Relaxed point defects in BeLiSi33Al3C36 (Cm)

Each is one defect in a periodic cell, named by the atoms that it adds and removes. Nearby atoms may have rearranged, and its site needn't be the most stable one. Unless it was free, the lattice is the bulk crystal's, which may come from another functional.

One C vacancy (Al3BeC35LiSi33), loosely relaxed in r2SCAN:
73
Lattice="0 9.2944 0 -8.066 4.6472 -0.003 0.0038 0 10.1509" pbc="T T T"
Si -3.532 3.085 0.003
Al -0.897 4.641 0.004
Be -7.992 4.71 1.271
C -6.267 4.508 1.834
C -0.784 7.774 1.831
C -3.734 9.255 1.832
C -3.49 3.057 1.911
C -3.599 6.214 1.892
C -6.352 7.782 1.872
C -6.211 10.785 1.869
C -0.887 4.774 1.992
Si -4.462 4.645 2.546
Si -4.568 7.716 2.523
Si -4.451 10.822 2.529
Si -7.07 12.228 2.514
Si -1.804 6.243 2.56
Si -7.632 6.642 2.56
Al -2 9.16 2.551
Si -7.182 9.341 2.552
Si -1.671 3.237 2.685
Li -7.991 4.651 3.654
C -4.394 4.657 4.408
C -7.275 6.276 4.413
C -4.504 7.745 4.432
C -4.468 10.847 4.439
C -7.199 12.325 4.401
C -1.805 6.236 4.465
C -7.164 9.309 4.461
C -1.772 9.322 4.506
C -1.818 3.148 4.555
Si -3.594 3.126 5.085
Al -6.207 4.669 5.107
Si -0.897 4.686 5.109
Si -3.593 6.198 5.062
Si -0.897 7.716 5.118
Si -6.301 7.754 5.062
Si -3.594 9.298 5.075
Si -6.266 10.845 5.069
Si -0.938 1.615 5.155
C -0.892 1.535 7.027
C -3.583 3.088 6.979
C -0.887 4.654 7.002
C -3.584 6.191 6.964
C -6.276 7.724 6.963
C -0.878 7.738 6.999
C -3.584 9.278 6.973
C -6.255 10.84 6.961
C -6.254 4.637 7.083
Si -8.03 4.63 7.608
Si -2.697 4.645 7.625
Si -5.367 6.19 7.623
Si -8.059 7.745 7.615
Si -2.686 7.729 7.6
Si -5.382 9.279 7.585
Si -8.033 10.836 7.618
Si -2.698 10.834 7.604
Si -5.354 12.378 7.622
C -2.756 4.636 9.495
C -5.352 6.2 9.537
C -8.022 7.665 9.5
C -2.673 7.722 9.508
C -5.378 9.261 9.477
C -2.679 10.801 9.524
C -7.983 10.873 9.474
C -5.304 12.325 9.52
C -8.017 13.877 9.546
Si -0.869 1.514 9.984
Si -6.138 4.588 10.083
Si -3.572 6.168 10.141
Si -0.88 7.645 10.07
Si -6.281 7.724 10.132
Si -3.607 9.253 10.124
Si -6.246 10.81 10.118

One C vacancy (Al3BeC35LiSi33, charge -2), loosely relaxed in r2SCAN:
73
Lattice="0 9.2944 0 -8.066 4.6472 -0.003 0.0038 0 10.1509" pbc="T T T"
Si -1.006 1.474 0.001
Al -0.912 4.594 0.023
Si -6.307 7.705 0
Be -8.032 4.704 1.268
C -0.777 7.788 1.836
C -3.662 9.33 1.847
C -3.637 3.13 1.893
C -6.236 4.585 1.867
C -3.559 6.232 1.891
C -6.26 7.752 1.892
C -6.264 10.763 1.876
C -0.91 4.638 2.014
Al -1.819 9.846 2.358
Si -4.454 4.662 2.526
Si -4.456 7.787 2.516
Si -4.494 10.843 2.508
Si -7.091 12.242 2.513
Si -1.851 3.054 2.618
Si -1.761 6.239 2.551
Si -7.134 6.25 2.566
Si -7.199 9.256 2.557
Li -0.019 9.268 3.704
C -4.386 4.661 4.394
C -4.471 7.758 4.43
C -4.48 10.855 4.428
C -7.202 12.32 4.406
C -1.816 3.139 4.541
C -7.183 6.241 4.472
C -1.792 6.225 4.464
C -7.158 9.279 4.47
C -1.769 9.35 4.485
Si -3.582 6.2 5.05
Si -3.558 9.312 5.045
Si -0.915 1.613 5.132
Si -3.588 3.129 5.071
Al -6.19 4.646 5.129
Si -0.902 4.664 5.099
Si -6.266 7.734 5.082
Si -0.924 7.734 5.102
Si -6.273 10.833 5.062
C -0.894 1.538 7.015
C -3.602 3.097 6.964
C -0.891 4.637 7.005
C -3.584 6.195 6.962
C -6.274 7.728 6.985
C -0.886 7.737 6.991
C -3.592 9.282 6.956
C -6.267 10.832 6.961
C -6.254 4.633 7.091
Si -8.04 4.636 7.627
Si -2.703 4.643 7.622
Si -5.369 6.188 7.627
Si -2.689 7.744 7.6
Si -5.383 9.278 7.599
Si -8.052 10.828 7.619
Si -2.713 10.842 7.588
Si -5.372 12.375 7.624
Si -0.002 3.07 7.661
C -2.777 4.635 9.491
C -5.349 6.199 9.536
C -8.057 7.615 9.541
C -2.68 7.739 9.509
C -5.401 9.253 9.493
C -8.018 10.847 9.476
C -2.757 10.829 9.454
C -5.359 12.331 9.523
C -8.027 13.873 9.523
Si -3.586 3.09 10.145
Si -6.176 4.607 10.074
Si -3.567 6.18 10.145
Si -0.878 7.655 10.09
Si -3.612 9.284 10.139
Si -6.283 10.797 10.125

One C vacancy (Al3BeC35LiSi33, charge -1, atomic moments summing to 0.5 μB), loosely relaxed in r2SCAN:
73
Lattice="0 9.2944 0 -8.066 4.6472 -0.003 0.0038 0 10.1509" pbc="T T T"
Al -0.892 4.638 0.006
Be -7.957 4.745 1.336
C -6.209 4.458 1.812
C -0.773 7.783 1.831
C -3.709 9.254 1.841
C -3.478 3.049 1.906
C -3.588 6.212 1.89
C -6.365 7.748 1.885
C -6.21 10.762 1.871
C -0.887 4.782 1.994
Si -4.451 4.628 2.531
Si -4.561 7.713 2.523
Si -7.182 9.317 2.55
Al -1.921 9.282 2.512
Si -4.446 10.815 2.523
Si -7.052 12.227 2.505
Si -1.791 6.265 2.552
Si -7.677 6.607 2.604
Si -1.657 3.226 2.663
Li -7.986 4.658 3.676
C -4.384 4.654 4.399
C -4.499 7.744 4.433
C -4.462 10.842 4.435
C -7.189 12.323 4.399
C -1.812 3.145 4.549
C -1.796 6.236 4.463
C -7.258 6.283 4.454
C -7.157 9.303 4.462
C -1.767 9.321 4.511
Si -3.586 3.125 5.077
Al -6.197 4.674 5.106
Si -0.892 4.682 5.104
Si -3.586 6.196 5.055
Si -6.294 7.749 5.075
Si -0.893 7.72 5.114
Si -3.58 9.292 5.07
Si -6.261 10.841 5.066
Si -0.93 1.614 5.166
C -0.891 1.536 7.033
C -3.58 3.088 6.969
C -0.884 4.654 6.999
C -3.578 6.19 6.962
C -6.266 7.726 6.972
C -0.87 7.739 6.998
C -3.581 9.275 6.97
C -6.249 10.835 6.958
C -6.247 4.635 7.08
Si -8.024 4.636 7.623
Si -2.693 4.642 7.622
Si -5.361 6.187 7.628
Si -8.055 7.741 7.625
Si -2.678 7.73 7.6
Si -5.377 9.274 7.593
Si -8.029 10.836 7.618
Si -2.698 10.832 7.603
Si -5.35 12.375 7.617
C -2.754 4.632 9.493
C -5.35 6.193 9.54
C -8.027 7.665 9.494
C -2.667 7.724 9.508
C -5.38 9.25 9.485
C -2.697 10.8 9.496
C -7.982 10.875 9.473
C -5.306 12.317 9.505
C -8.012 13.885 9.548
Si -0.901 1.521 10.05
Si -3.532 3.075 10.145
Si -6.138 4.575 10.087
Si -3.567 6.168 10.141
Si -6.294 7.709 10.143
Si -0.866 7.662 10.08
Si -3.604 9.256 10.128
Si -6.244 10.802 10.118

One C vacancy (Al3BeC35LiSi33, charge +2), relaxed in r2SCAN:
73
Lattice="0 9.2944 0 -8.066 4.6472 -0.003 0.0038 0 10.1509" pbc="T T T"
Be -0.043 9.29 1.29
C -0.829 1.554 1.836
C -3.719 9.294 1.838
C -3.578 3.085 1.89
C -6.331 4.646 1.896
C -3.578 6.207 1.891
C -0.828 7.747 1.867
C -6.256 7.79 1.866
C -6.253 10.801 1.871
C -0.891 4.645 1.988
Si -1.778 3.103 2.523
Si -4.446 4.647 2.544
Si -1.781 6.187 2.548
Si -7.116 6.348 2.531
Si -4.487 7.751 2.515
Si -7.179 9.295 2.546
Si -4.491 10.829 2.518
Si -7.114 12.233 2.545
Al -1.984 9.297 2.565
Li -8.05 13.922 3.69
C -4.386 4.649 4.401
C -7.208 6.259 4.433
C -4.473 7.746 4.427
C -4.475 10.839 4.429
C -7.205 12.324 4.421
C -1.802 3.104 4.459
C -1.795 6.211 4.455
C -7.151 9.293 4.452
C -1.769 9.307 4.576
Si -0.921 1.613 5.026
Si -3.591 3.105 5.036
Si -0.885 4.665 5.048
Al -6.192 4.641 5.122
Si -3.58 6.193 5.054
Si -0.904 7.693 5.126
Si -6.261 7.764 5.055
Si -3.595 9.298 5.077
Si -6.268 10.838 5.061
C -3.575 3.106 6.943
C -6.253 7.739 6.95
C -0.906 4.64 6.955
C -3.586 6.197 6.959
C -0.899 7.736 7.007
C -3.591 9.282 6.973
C -6.262 10.844 6.96
C -6.265 4.661 7.093
Si -2.704 4.659 7.621
Si -5.356 6.207 7.634
Si -2.704 7.73 7.616
Si -7.967 7.881 7.636
Si -5.385 9.304 7.603
Si -8.028 10.838 7.63
Si -2.849 10.843 7.646
Si -5.38 12.374 7.641
Si -7.988 13.817 7.7
C -8.008 7.691 9.443
C -2.767 4.65 9.48
C -5.35 6.221 9.533
C -2.695 7.739 9.513
C -5.379 9.294 9.483
C -2.693 10.844 9.503
C -8.006 10.89 9.478
C -5.355 12.369 9.537
C -0.007 9.292 9.593
Si -0.913 1.631 10.067
Si -3.576 3.126 10.141
Si -6.177 4.649 10.095
Al -0.907 4.649 10.143
Si -3.574 6.178 10.146
Si -0.925 7.643 10.095
Si -6.253 7.745 10.121
Si -3.607 9.272 10.136
Si -6.271 10.83 10.13

One C vacancy (Al3BeC35LiSi33, charge -4), loosely relaxed in r2SCAN:
73
Lattice="0 9.2944 0 -8.066 4.6472 -0.003 0.0038 0 10.1509" pbc="T T T"
Be -0.042 9.309 1.321
C -0.819 1.552 1.85
C -6.25 7.793 1.848
C -3.717 9.298 1.817
C -3.567 3.085 1.89
C -6.299 4.641 1.887
C -3.574 6.204 1.882
C -0.835 7.72 1.852
C -6.262 10.816 1.879
C -0.891 4.635 1.978
Si -4.447 4.637 2.55
Si -4.483 7.757 2.52
Si -7.182 9.288 2.549
Si -4.485 10.831 2.521
Si -1.757 3.072 2.588
Si -1.771 6.183 2.554
Si -7.094 6.342 2.567
Al -1.98 9.277 2.587
Si -7.129 12.272 2.559
Li -0.061 0.1 3.862
C -4.38 4.632 4.403
C -7.137 6.272 4.395
C -4.476 7.743 4.424
C -4.477 10.836 4.434
C -7.223 12.342 4.427
C -1.784 3.064 4.468
C -1.794 6.175 4.452
C -1.828 9.232 4.521
C -7.151 9.295 4.458
Si -3.548 3.098 5.076
Si -0.904 4.612 5.089
Si -3.582 6.186 5.057
Si -6.272 7.731 5.076
Si -0.958 7.697 5.138
Si -3.567 9.281 5.101
Si -6.276 10.847 5.074
Al -6.199 4.682 5.154
Si -0.925 1.586 5.579
C -3.609 3.107 6.965
C -0.893 4.676 6.975
C -3.589 6.2 6.959
C -0.895 7.727 7.01
C -6.24 7.752 6.956
C -3.613 9.282 6.983
C -6.266 10.854 6.96
C -6.263 4.647 7.121
Si -0.115 0.225 7.408
Si -2.506 1.541 7.473
Si -0.061 2.952 7.486
Si -5.368 3.116 7.615
Si -2.695 4.642 7.59
Si -5.386 6.202 7.605
Si 0.003 6.199 7.6
Si -2.687 7.759 7.583
Si -5.38 9.288 7.576
C -8.006 7.704 9.438
C -2.767 4.65 9.478
C -5.357 6.224 9.529
C -2.687 7.746 9.503
C -5.38 9.301 9.473
C -2.695 10.846 9.495
C -8.005 10.888 9.464
C -5.351 12.365 9.532
C -8.05 13.919 9.673
Si -0.889 1.598 10.003
Si -3.562 3.09 10.12
Si -6.22 4.633 10.066
Al -0.881 4.624 10.115
Si -3.577 6.184 10.124
Si -0.881 7.681 10.064
Si -6.292 7.762 10.091
Si -3.597 9.313 10.098
Si -6.275 10.835 10.11

One C vacancy (Al3BeC35LiSi33, charge -3, atomic moments summing to 0.4 μB), loosely relaxed in r2SCAN:
73
Lattice="0 9.2944 0 -8.066 4.6472 -0.003 0.0038 0 10.1509" pbc="T T T"
Be -0.043 9.304 1.303
C -0.82 1.552 1.844
C -6.256 7.791 1.848
C -3.711 9.299 1.821
C -3.57 3.085 1.882
C -6.308 4.642 1.886
C -3.574 6.203 1.88
C -0.834 7.73 1.854
C -6.261 10.816 1.878
C -0.89 4.636 1.971
Si -4.448 4.639 2.546
Si -1.771 6.186 2.549
Si -4.484 7.757 2.512
Si -7.182 9.291 2.547
Si -4.485 10.832 2.519
Si -1.764 3.081 2.573
Si -7.101 6.343 2.57
Al -1.975 9.29 2.6
Si -7.129 12.271 2.562
Li -0.054 0.105 3.87
C -4.386 4.643 4.4
C -7.153 6.275 4.415
C -4.471 7.751 4.415
C -4.477 10.84 4.433
C -7.22 12.346 4.429
C -1.796 3.091 4.455
C -1.79 6.196 4.45
C -7.151 9.297 4.456
C -1.805 9.269 4.564
Si -3.562 3.108 5.067
Si -0.902 4.632 5.08
Si -3.58 6.193 5.051
Si -6.265 7.739 5.071
Si -0.944 7.708 5.15
Si -3.571 9.288 5.102
Si -6.276 10.849 5.073
Al -6.197 4.682 5.155
Si -0.971 1.674 5.541
C -3.617 3.111 6.959
C -0.895 4.666 6.968
C -3.585 6.194 6.956
C -0.889 7.729 7.023
C -6.229 7.751 6.953
C -3.62 9.273 6.982
C -6.266 10.847 6.961
C -6.268 4.644 7.123
Si -2.564 1.527 7.445
Si -0.022 2.964 7.445
Si -0.068 0.14 7.594
Si -5.371 3.107 7.616
Si -2.695 4.637 7.59
Si -5.376 6.201 7.606
Si -2.692 7.75 7.587
Si -5.381 9.286 7.583
Si -8.058 10.835 7.602
C -8.009 7.681 9.404
C -2.766 4.645 9.474
C -5.353 6.217 9.528
C -2.688 7.74 9.503
C -5.38 9.295 9.478
C -2.688 10.839 9.473
C -8.004 10.879 9.467
C -5.351 12.359 9.53
C -8.049 13.906 9.643
Si -0.897 1.602 10.01
Si -3.561 3.088 10.112
Si -6.202 4.628 10.076
Al -0.883 4.614 10.105
Si -3.573 6.178 10.124
Si -0.891 7.658 10.074
Si -6.29 7.75 10.087
Si -3.594 9.305 10.1
Si -6.274 10.829 10.115

One C vacancy (Al3BeC35LiSi33, charge +1, atomic moments summing to 0.5 μB), relaxed in r2SCAN:
73
Lattice="0 9.2944 0 -8.066 4.6472 -0.003 0.0038 0 10.1509" pbc="T T T"
Be -0.051 9.29 1.3
C -0.822 1.563 1.838
C -6.257 7.795 1.843
C -3.711 9.297 1.849
C -3.581 3.09 1.89
C -6.329 4.647 1.892
C -3.582 6.203 1.888
C -0.834 7.749 1.878
C -6.255 10.809 1.874
C -0.891 4.648 1.968
Si -1.775 3.108 2.528
Si -4.448 4.645 2.55
Si -1.781 6.191 2.542
Si -7.105 6.353 2.524
Si -4.484 7.755 2.51
Si -7.18 9.297 2.537
Si -4.49 10.834 2.523
Al -1.977 9.321 2.602
Si -7.118 12.244 2.553
Li -8.046 4.669 3.721
C -1.79 3.126 4.439
C -4.379 4.649 4.41
C -1.791 6.234 4.446
C -7.161 6.277 4.405
C -4.448 7.761 4.42
C -7.145 9.302 4.445
C -4.47 10.845 4.434
C -7.203 12.337 4.426
C -1.738 9.36 4.622
Si -3.569 3.104 5.043
Si -0.888 4.684 5.044
Si -6.235 7.773 5.047
Si -0.838 1.708 5.133
Al -6.187 4.655 5.131
Si -3.574 6.198 5.052
Si -0.904 7.718 5.14
Si -3.57 9.314 5.095
Si -6.266 10.844 5.065
C -0.91 4.655 6.945
C -6.237 7.742 6.935
C -3.559 3.078 6.951
C -3.597 6.18 6.958
C -0.908 7.715 7.018
C -3.605 9.262 6.986
C -6.268 10.84 6.961
C -6.307 4.662 7.103
Si -8.015 7.791 7.5
Si -2.702 4.643 7.612
Si -5.372 6.201 7.624
Si -2.713 7.714 7.617
Si -5.39 9.293 7.598
Si -8.041 10.824 7.625
Si -5.384 12.369 7.638
Si 0 9.192 7.721
Si -2.784 10.788 7.665
C -8.027 7.655 9.372
C -2.774 4.639 9.476
C -5.357 6.211 9.528
C -2.701 7.731 9.518
C -5.388 9.287 9.482
C -2.713 10.832 9.533
C -8.012 10.878 9.479
C -5.362 12.362 9.534
C -0.014 9.27 9.62
Si -0.922 1.617 10.062
Si -3.584 3.113 10.143
Si -6.189 4.638 10.092
Al -0.904 4.621 10.111
Si -3.581 6.169 10.141
Si -0.928 7.634 10.105
Si -6.278 7.737 10.088
Si -3.615 9.269 10.146
Si -6.277 10.824 10.128
